Relaxed crystal structures

Bi15Mg32TaO72 (P3), relaxed in r2SCAN:
{"group": "P3", "cell": {"a": 10.558, "c": 14.217}, "sites": [["Bi", "1a", 0, 0, 0], ["Bi", "1a", 0, 0, 0.2193], ["Bi", "1a", 0, 0, 0.5024], ["Bi", "3d", 0.0002, 0.4993, 0.9999], ["Bi", "3d", 0.0004, 0.4996, 0.5003], ["Bi", "3d", 0.5, 0.0001, 0.219], ["Bi", "3d", 0.4996, 0.0004, 0.7191], ["Mg", "1b", "1/3", "2/3", 0.172], ["Mg", "1b", "1/3", "2/3", 0.3763], ["Mg", "1b", "1/3", "2/3", 0.6719], ["Mg", "1b", "1/3", "2/3", 0.8758], ["Mg", "1c", "2/3", "1/3", 0.0468], ["Mg", "1c", "2/3", "1/3", 0.3432], ["Mg", "1c", "2/3", "1/3", 0.5474], ["Mg", "1c", "2/3", "1/3", 0.8424], ["Mg", "3d", 0.1647, 0.8334, 0.548], ["Mg", "3d", 0.1653, 0.8342, 0.8427], ["Mg", "3d", 0.166, 0.8329, 0.0472], ["Mg", "3d", 0.1665, 0.8334, 0.3436], ["Mg", "3d", 0.3299, 0.1668, 0.671], ["Mg", "3d", 0.3329, 0.1664, 0.3766], ["Mg", "3d", 0.3332, 0.1667, 0.1721], ["Mg", "3d", 0.3332, 0.1671, 0.876], ["Ta", "1a", 0, 0, 0.7193], ["O", "3d", 0.0001, 0.1484, 0.1097], ["O", "3d", 0.0027, 0.8566, 0.6126], ["O", "3d", 0.0144, 0.8286, 0.944], ["O", "3d", 0.0147, 0.1849, 0.444], ["O", "3d", 0.0148, 0.3285, 0.9424], ["O", "3d", 0.0146, 0.6848, 0.4437], ["O", "3d", 0.1484, 0.4997, 0.1093], ["O", "3d", 0.148, 0.6479, 0.6099], ["O", "3d", 0.1693, 0.0141, 0.7759], ["O", "3d", 0.1701, 0.6849, 0.9428], ["O", "3d", 0.1709, 0.4851, 0.4437], ["O", "3d", 0.1854, 0.1706, 0.276], ["O", "3d", 0.1849, 0.5132, 0.7758], ["O", "3d", 0.1852, 0.6704, 0.276], ["O", "3d", 0.3296, 0.0148, 0.2761], ["O", "3d", 0.33, 0.3149, 0.776], ["O", "3d", 0.3504, 0.0001, 0.6104], ["O", "3d", 0.3522, 0.352, 0.1095], ["O", "3d", 0.4826, 0.1699, 0.7758], ["O", "3d", 0.4853, 0.3147, 0.276], ["O", "3d", 0.4996, 0.1483, 0.1092], ["O", "3d", 0.4999, 0.3518, 0.6098], ["O", "3d", 0.5146, 0.1853, 0.4436], ["O", "3d", 0.5153, 0.3304, 0.9427]]}

Bi15Mg32CrO72 (P3), relaxed in r2SCAN:
{"group": "P3", "cell": {"a": 10.546, "c": 14.189}, "sites": [["Bi", "1a", 0, 0, 0], ["Bi", "1a", 0, 0, 0.2201], ["Bi", "1a", 0, 0, 0.508], ["Bi", "3d", 0.0002, 0.5001, 0.22], ["Bi", "3d", 0.0011, 0.5015, 0.7199], ["Bi", "3d", 0.4981, 0.4972, 0.0003], ["Bi", "3d", 0.4998, 0.4996, 0.5012], ["Mg", "1b", "1/3", "2/3", 0.0477], ["Mg", "1b", "1/3", "2/3", 0.3444], ["Mg", "1b", "1/3", "2/3", 0.5489], ["Mg", "1b", "1/3", "2/3", 0.8427], ["Mg", "1c", "2/3", "1/3", 0.1728], ["Mg", "1c", "2/3", "1/3", 0.3772], ["Mg", "1c", "2/3", "1/3", 0.6724], ["Mg", "1c", "2/3", "1/3", 0.8759], ["Mg", "3d", 0.1586, 0.3236, 0.6717], ["Mg", "3d", 0.1649, 0.3352, 0.8781], ["Mg", "3d", 0.1655, 0.8339, 0.3781], ["Mg", "3d", 0.1662, 0.3329, 0.173], ["Mg", "3d", 0.3292, 0.1629, 0.8423], ["Mg", "3d", 0.3305, 0.1652, 0.5495], ["Mg", "3d", 0.3322, 0.1662, 0.3452], ["Mg", "3d", 0.3328, 0.1648, 0.0476], ["Cr", "1a", 0, 0, 0.7206], ["O", "3d", 0.0006, 0.353, 0.1099], ["O", "3d", 0.0009, 0.6503, 0.6117], ["O", "3d", 0.0115, 0.8563, 0.7732], ["O", "3d", 0.0147, 0.1858, 0.2763], ["O", "3d", 0.0146, 0.6853, 0.2769], ["O", "3d", 0.0159, 0.3307, 0.7774], ["O", "3d", 0.1466, 0.0064, 0.6158], ["O", "3d", 0.1484, 0.1483, 0.1098], ["O", "3d", 0.1481, 0.499, 0.6112], ["O", "3d", 0.1482, 0.6494, 0.1096], ["O", "3d", 0.1687, 0.6894, 0.7772], ["O", "3d", 0.1707, 0.4853, 0.2769], ["O", "3d", 0.184, 0.1694, 0.4454], ["O", "3d", 0.1846, 0.5167, 0.9434], ["O", "3d", 0.1854, 0.6709, 0.4447], ["O", "3d", 0.1856, 0.0138, 0.944], ["O", "3d", 0.3264, 0.3118, 0.9418], ["O", "3d", 0.3292, 0.0145, 0.445], ["O", "3d", 0.4852, 0.1698, 0.9431], ["O", "3d", 0.4853, 0.3143, 0.4447], ["O", "3d", 0.4991, 0.3503, 0.1096], ["O", "3d", 0.5, 0.148, 0.611], ["O", "3d", 0.5119, 0.3274, 0.7765], ["O", "3d", 0.5146, 0.1853, 0.2767]]}

Bi15Mg32VO72 (P3), relaxed in r2SCAN:
{"group": "P3", "cell": {"a": 10.547, "c": 14.195}, "sites": [["Bi", "1a", 0, 0, 0], ["Bi", "1a", 0, 0, 0.22], ["Bi", "1a", 0, 0, 0.5079], ["Bi", "3d", 0.0002, 0.5001, 0.2197], ["Bi", "3d", 0.001, 0.5015, 0.7194], ["Bi", "3d", 0.4982, 0.4973, 0.0002], ["Bi", "3d", 0.4996, 0.4993, 0.5008], ["Mg", "1b", "1/3", "2/3", 0.0473], ["Mg", "1b", "1/3", "2/3", 0.3441], ["Mg", "1b", "1/3", "2/3", 0.5484], ["Mg", "1b", "1/3", "2/3", 0.8423], ["Mg", "1c", "2/3", "1/3", 0.1724], ["Mg", "1c", "2/3", "1/3", 0.3768], ["Mg", "1c", "2/3", "1/3", 0.6721], ["Mg", "1c", "2/3", "1/3", 0.8758], ["Mg", "3d", 0.1589, 0.3245, 0.6708], ["Mg", "3d", 0.1651, 0.3353, 0.8778], ["Mg", "3d", 0.1654, 0.834, 0.3778], ["Mg", "3d", 0.1663, 0.333, 0.1727], ["Mg", "3d", 0.33, 0.1633, 0.8425], ["Mg", "3d", 0.3303, 0.1647, 0.549], ["Mg", "3d", 0.3322, 0.1662, 0.3449], ["Mg", "3d", 0.3327, 0.1648, 0.0475], ["V", "1a", 0, 0, 0.7223], ["O", "3d", 0.0006, 0.353, 0.1096], ["O", "3d", 0.0007, 0.6503, 0.6114], ["O", "3d", 0.0117, 0.8557, 0.7732], ["O", "3d", 0.0148, 0.1859, 0.2759], ["O", "3d", 0.0146, 0.6853, 0.2766], ["O", "3d", 0.0158, 0.3307, 0.7771], ["O", "3d", 0.147, 0.0059, 0.6149], ["O", "3d", 0.1484, 0.1482, 0.1096], ["O", "3d", 0.1481, 0.4993, 0.6107], ["O", "3d", 0.1482, 0.6494, 0.1093], ["O", "3d", 0.1688, 0.6893, 0.7767], ["O", "3d", 0.1708, 0.4853, 0.2765], ["O", "3d", 0.184, 0.1693, 0.4449], ["O", "3d", 0.1845, 0.5167, 0.943], ["O", "3d", 0.1854, 0.671, 0.4443], ["O", "3d", 0.1856, 0.0138, 0.9438], ["O", "3d", 0.3265, 0.312, 0.9416], ["O", "3d", 0.3296, 0.0145, 0.4444], ["O", "3d", 0.4853, 0.1699, 0.943], ["O", "3d", 0.4853, 0.3142, 0.4444], ["O", "3d", 0.4991, 0.3504, 0.1094], ["O", "3d", 0.5001, 0.1479, 0.6107], ["O", "3d", 0.5121, 0.3276, 0.7762], ["O", "3d", 0.5146, 0.1853, 0.2763]]}

Bi15Mg32SbO72 (P3), relaxed in r2SCAN:
{"group": "P3", "cell": {"a": 10.56, "c": 14.21}, "sites": [["Bi", "1a", 0, 0, 0], ["Bi", "1a", 0, 0, 0.2193], ["Bi", "1a", 0, 0, 0.5008], ["Bi", "3d", 0.0001, 0.4995, 0.0001], ["Bi", "3d", 0.4999, 0, 0.2194], ["Bi", "3d", 0.4997, 0.0002, 0.72], ["Bi", "3d", 0.4998, 0.4997, 0.5011], ["Mg", "1b", "1/3", "2/3", 0.1725], ["Mg", "1b", "1/3", "2/3", 0.377], ["Mg", "1b", "1/3", "2/3", 0.6727], ["Mg", "1b", "1/3", "2/3", 0.8764], ["Mg", "1c", "2/3", "1/3", 0.0475], ["Mg", "1c", "2/3", "1/3", 0.3438], ["Mg", "1c", "2/3", "1/3", 0.5485], ["Mg", "1c", "2/3", "1/3", 0.8434], ["Mg", "3d", 0.1644, 0.3294, 0.8423], ["Mg", "3d", 0.1662, 0.3328, 0.549], ["Mg", "3d", 0.1661, 0.8329, 0.0475], ["Mg", "3d", 0.1666, 0.8332, 0.344], ["Mg", "3d", 0.3303, 0.1656, 0.6737], ["Mg", "3d", 0.3316, 0.1664, 0.8764], ["Mg", "3d", 0.3331, 0.1667, 0.1726], ["Mg", "3d", 0.3336, 0.1668, 0.3769], ["Sb", "1a", 0, 0, 0.7152], ["O", "3d", 0.0028, 0.8571, 0.614], ["O", "3d", 0.0144, 0.1853, 0.4451], ["O", "3d", 0.0148, 0.3286, 0.9429], ["O", "3d", 0.0147, 0.6861, 0.4449], ["O", "3d", 0.0148, 0.8287, 0.9449], ["O", "3d", 0.1484, 0, 0.1102], ["O", "3d", 0.1485, 0.4997, 0.1099], ["O", "3d", 0.1483, 0.6484, 0.6105], ["O", "3d", 0.1703, 0.485, 0.4443], ["O", "3d", 0.17, 0.685, 0.9433], ["O", "3d", 0.1728, 0.0147, 0.7754], ["O", "3d", 0.1849, 0.1701, 0.2771], ["O", "3d", 0.1851, 0.5133, 0.7763], ["O", "3d", 0.185, 0.6702, 0.2768], ["O", "3d", 0.3296, 0.0148, 0.2768], ["O", "3d", 0.33, 0.315, 0.7767], ["O", "3d", 0.3515, 0.0005, 0.6108], ["O", "3d", 0.3521, 0.3521, 0.1103], ["O", "3d", 0.483, 0.1696, 0.7769], ["O", "3d", 0.4852, 0.3149, 0.2768], ["O", "3d", 0.4992, 0.3511, 0.6107], ["O", "3d", 0.4996, 0.1483, 0.1099], ["O", "3d", 0.515, 0.1853, 0.4442], ["O", "3d", 0.5148, 0.3297, 0.9435]]}

Bi15Mg32PO72 (P3), relaxed in r2SCAN:
{"group": "P3", "cell": {"a": 10.532, "c": 14.17}, "sites": [["Bi", "1a", 0, 0, 0], ["Bi", "1a", 0, 0, 0.2203], ["Bi", "1a", 0, 0, 0.5075], ["Bi", "3d", 0.0003, 0.5004, 0.2202], ["Bi", "3d", 0.0012, 0.5011, 0.7208], ["Bi", "3d", 0.4975, 0.4959, 0.0002], ["Bi", "3d", 0.4994, 0.0001, 0.5021], ["Mg", "1b", "1/3", "2/3", 0.0481], ["Mg", "1b", "1/3", "2/3", 0.3452], ["Mg", "1b", "1/3", "2/3", 0.5505], ["Mg", "1b", "1/3", "2/3", 0.8432], ["Mg", "1c", "2/3", "1/3", 0.1732], ["Mg", "1c", "2/3", "1/3", 0.3779], ["Mg", "1c", "2/3", "1/3", 0.6729], ["Mg", "1c", "2/3", "1/3", 0.8759], ["Mg", "3d", 0.1582, 0.3198, 0.6748], ["Mg", "3d", 0.1631, 0.335, 0.8794], ["Mg", "3d", 0.1659, 0.3327, 0.1735], ["Mg", "3d", 0.1657, 0.8334, 0.3786], ["Mg", "3d", 0.3221, 0.1608, 0.8397], ["Mg", "3d", 0.3304, 0.1662, 0.5515], ["Mg", "3d", 0.3325, 0.1663, 0.3461], ["Mg", "3d", 0.3326, 0.1641, 0.0472], ["P", "1a", 0, 0, 0.7176], ["O", "3d", 0.0006, 0.3535, 0.1104], ["O", "3d", 0.0014, 0.6499, 0.6123], ["O", "3d", 0.0107, 0.8664, 0.7675], ["O", "3d", 0.0147, 0.1854, 0.2775], ["O", "3d", 0.0146, 0.6854, 0.2777], ["O", "3d", 0.0163, 0.3307, 0.7782], ["O", "3d", 0.1416, 0.0082, 0.6202], ["O", "3d", 0.148, 0.4973, 0.6124], ["O", "3d", 0.1481, 0.6499, 0.1099], ["O", "3d", 0.1486, 0.1484, 0.1103], ["O", "3d", 0.1677, 0.6901, 0.7783], ["O", "3d", 0.1705, 0.4853, 0.2777], ["O", "3d", 0.1845, 0.1704, 0.4471], ["O", "3d", 0.1843, 0.5172, 0.9438], ["O", "3d", 0.1854, 0.6704, 0.4455], ["O", "3d", 0.186, 0.014, 0.945], ["O", "3d", 0.3246, 0.3105, 0.9414], ["O", "3d", 0.3271, 0.0143, 0.447], ["O", "3d", 0.4849, 0.1694, 0.9429], ["O", "3d", 0.4854, 0.3147, 0.4456], ["O", "3d", 0.4993, 0.1482, 0.6119], ["O", "3d", 0.4986, 0.3495, 0.1098], ["O", "3d", 0.5103, 0.3262, 0.7766], ["O", "3d", 0.5146, 0.185, 0.2775]]}

Bi15Mg32NbO72 (P3), relaxed in r2SCAN:
{"group": "P3", "cell": {"a": 10.559, "c": 14.217}, "sites": [["Bi", "1a", 0, 0, 0], ["Bi", "1a", 0, 0, 0.2193], ["Bi", "1a", 0, 0, 0.5032], ["Bi", "3d", 0.0003, 0.4992, 0.9998], ["Bi", "3d", 0.0004, 0.4995, 0.5], ["Bi", "3d", 0.4996, 0.0005, 0.7188], ["Bi", "3d", 0.5, 0.4999, 0.2189], ["Mg", "1b", "1/3", "2/3", 0.1718], ["Mg", "1b", "1/3", "2/3", 0.376], ["Mg", "1b", "1/3", "2/3", 0.6716], ["Mg", "1b", "1/3", "2/3", 0.8756], ["Mg", "1c", "2/3", "1/3", 0.0466], ["Mg", "1c", "2/3", "1/3", 0.343], ["Mg", "1c", "2/3", "1/3", 0.5471], ["Mg", "1c", "2/3", "1/3", 0.8421], ["Mg", "3d", 0.1645, 0.8334, 0.5477], ["Mg", "3d", 0.1653, 0.8335, 0.8427], ["Mg", "3d", 0.1658, 0.8328, 0.047], ["Mg", "3d", 0.1664, 0.8335, 0.3435], ["Mg", "3d", 0.3297, 0.1669, 0.6704], ["Mg", "3d", 0.3325, 0.1662, 0.3765], ["Mg", "3d", 0.3332, 0.1667, 0.172], ["Mg", "3d", 0.3338, 0.1676, 0.876], ["Nb", "1a", 0, 0, 0.7208], ["O", "3d", 0.0002, 0.1484, 0.1094], ["O", "3d", 0.0026, 0.8559, 0.6121], ["O", "3d", 0.0143, 0.8287, 0.9436], ["O", "3d", 0.0148, 0.1847, 0.4436], ["O", "3d", 0.0148, 0.3283, 0.9421], ["O", "3d", 0.0146, 0.6845, 0.4433], ["O", "3d", 0.1484, 0.4996, 0.1091], ["O", "3d", 0.1479, 0.6479, 0.6097], ["O", "3d", 0.1693, 0.0137, 0.7755], ["O", "3d", 0.1701, 0.6849, 0.9427], ["O", "3d", 0.171, 0.4851, 0.4435], ["O", "3d", 0.1849, 0.5133, 0.7757], ["O", "3d", 0.1853, 0.6705, 0.2757], ["O", "3d", 0.1856, 0.1707, 0.2756], ["O", "3d", 0.3296, 0.0147, 0.2759], ["O", "3d", 0.33, 0.3149, 0.7759], ["O", "3d", 0.3504, 0.0001, 0.6102], ["O", "3d", 0.3523, 0.352, 0.1093], ["O", "3d", 0.4824, 0.1699, 0.7756], ["O", "3d", 0.4853, 0.3147, 0.2758], ["O", "3d", 0.4995, 0.1483, 0.109], ["O", "3d", 0.5, 0.3519, 0.6096], ["O", "3d", 0.5146, 0.1853, 0.4434], ["O", "3d", 0.5156, 0.3307, 0.9425]]}

Bi15Mg32AsO72 (P3), relaxed in r2SCAN:
{"group": "P3", "cell": {"a": 10.543, "c": 14.183}, "sites": [["Bi", "1a", 0, 0, 0], ["Bi", "1a", 0, 0, 0.2199], ["Bi", "1a", 0, 0, 0.5048], ["Bi", "3d", 0.0001, 0.4994, 0.5019], ["Bi", "3d", 0.0001, 0.5003, 0.22], ["Bi", "3d", 0.0007, 0.5009, 0.7207], ["Bi", "3d", 0.4983, 0.4975, 0.0002], ["Mg", "1b", "1/3", "2/3", 0.0479], ["Mg", "1b", "1/3", "2/3", 0.3448], ["Mg", "1b", "1/3", "2/3", 0.55], ["Mg", "1b", "1/3", "2/3", 0.8436], ["Mg", "1c", "2/3", "1/3", 0.1731], ["Mg", "1c", "2/3", "1/3", 0.3777], ["Mg", "1c", "2/3", "1/3", 0.6731], ["Mg", "1c", "2/3", "1/3", 0.8763], ["Mg", "3d", 0.161, 0.3242, 0.6748], ["Mg", "3d", 0.1635, 0.3324, 0.878], ["Mg", "3d", 0.166, 0.3329, 0.1733], ["Mg", "3d", 0.1662, 0.8333, 0.378], ["Mg", "3d", 0.3252, 0.1623, 0.8411], ["Mg", "3d", 0.3319, 0.167, 0.5507], ["Mg", "3d", 0.3329, 0.165, 0.0476], ["Mg", "3d", 0.3329, 0.1665, 0.3454], ["As", "1a", 0, 0, 0.7153], ["O", "3d", 0.0004, 0.3529, 0.1106], ["O", "3d", 0.0012, 0.6495, 0.6118], ["O", "3d", 0.013, 0.8554, 0.7718], ["O", "3d", 0.0147, 0.1851, 0.2777], ["O", "3d", 0.0147, 0.6854, 0.2775], ["O", "3d", 0.0156, 0.3306, 0.7778], ["O", "3d", 0.1432, 0.0061, 0.6182], ["O", "3d", 0.1485, 0.1484, 0.1105], ["O", "3d", 0.148, 0.498, 0.6119], ["O", "3d", 0.1482, 0.6494, 0.1101], ["O", "3d", 0.1684, 0.6888, 0.7779], ["O", "3d", 0.1703, 0.4852, 0.2776], ["O", "3d", 0.1848, 0.1708, 0.4468], ["O", "3d", 0.1847, 0.5158, 0.9438], ["O", "3d", 0.1854, 0.6703, 0.4452], ["O", "3d", 0.1864, 0.0145, 0.9456], ["O", "3d", 0.3263, 0.3119, 0.9421], ["O", "3d", 0.3273, 0.0145, 0.4466], ["O", "3d", 0.485, 0.1697, 0.9432], ["O", "3d", 0.4852, 0.3148, 0.4453], ["O", "3d", 0.4991, 0.3503, 0.11], ["O", "3d", 0.4996, 0.1483, 0.6115], ["O", "3d", 0.5115, 0.3269, 0.7766], ["O", "3d", 0.5147, 0.185, 0.2775]]}
